Relaxed structures: P42/mnm SnO2(101) on P63/mmc WSe2(0001)

2 cells of SnO2(101) on 6 of WSe2(0001), with [10-1] along [1-100]; the film is strained by +4.2% and −0.3% in the plane and −1.6% along its normal. The learned potential PET-MAD placed the film on the substrate, for up to three pairs of terminations. DFT then relaxed up to 6 Å on each side of the interface, with the rest of the substrate held and the rest of the film rigid, and the same atoms of each slab alone.

The strained slab of P42/mnm SnO2(101) alone (56 O and 28 Sn atoms), relaxed in r2SCAN+rVV10:
84
Lattice="0 5.7146 0 -9.8979 0 0 0 0 30.72" pbc="T T F"
O -5.651 1.313 6.746
O -0.703 1.314 6.747
O -6.28 4.17 6.748
O -1.332 4.17 6.747
Sn -7.014 0.079 7.581
Sn -2.066 0.078 7.581
Sn -9.866 2.936 7.581
Sn -4.917 2.935 7.58
O -8.137 1.788 8.233
O -3.188 1.788 8.233
O -8.743 4.645 8.233
O -3.795 4.645 8.232
O -6.264 0.277 9.448
O -1.316 0.277 9.447
O -5.667 3.134 9.447
O -0.718 3.134 9.448
Sn -7.238 1.969 10.132
Sn -2.289 1.969 10.132
Sn -9.643 4.826 10.132
Sn -4.694 4.826 10.132
O -8.751 0.802 10.904
O -3.802 0.802 10.904
O -8.13 3.66 10.904
O -3.181 3.66 10.904
O -6.297 2.085 11.977
O -1.348 2.085 11.977
O -5.636 4.943 11.976
O -0.687 4.943 11.976
Sn -9.678 0.923 12.744
Sn -4.729 0.923 12.744
Sn -7.203 3.781 12.745
Sn -2.255 3.781 12.745
O -8.773 2.619 13.512
O -3.824 2.619 13.512
O -8.11 5.475 13.512
O -3.161 5.475 13.512
O -5.636 1.015 14.592
O -0.687 1.015 14.592
O -6.297 3.872 14.593
O -1.348 3.872 14.593
Sn -9.678 2.709 15.36
Sn -4.729 2.709 15.36
Sn -7.203 5.567 15.361
Sn -2.255 5.567 15.361
O -8.11 1.547 16.128
O -3.161 1.547 16.128
O -8.773 4.405 16.128
O -3.824 4.405 16.128
O -5.636 2.801 17.208
O -0.687 2.801 17.208
O -6.297 5.659 17.209
O -1.348 5.659 17.209
Sn -7.203 1.639 17.977
Sn -2.255 1.639 17.977
Sn -9.678 4.496 17.976
Sn -4.729 4.496 17.976
O -8.773 0.477 18.744
O -3.824 0.477 18.744
O -8.11 3.334 18.744
O -3.161 3.334 18.744
O -6.278 1.762 19.815
O -1.329 1.762 19.815
O -5.655 4.618 19.815
O -0.706 4.618 19.815
Sn -9.713 0.591 20.592
Sn -4.764 0.591 20.592
Sn -7.169 3.449 20.593
Sn -2.22 3.449 20.593
O -8.742 2.282 21.27
O -3.793 2.282 21.27
O -8.138 5.14 21.269
O -3.189 5.14 21.269
O -5.663 0.774 22.489
O -0.714 0.774 22.489
O -6.271 3.63 22.491
O -1.322 3.63 22.491
Sn -9.49 2.489 23.143
Sn -4.541 2.489 23.143
Sn -7.39 5.347 23.143
Sn -2.441 5.347 23.143
O -8.128 1.254 23.982
O -3.179 1.254 23.982
O -8.76 4.115 23.979
O -3.811 4.115 23.979
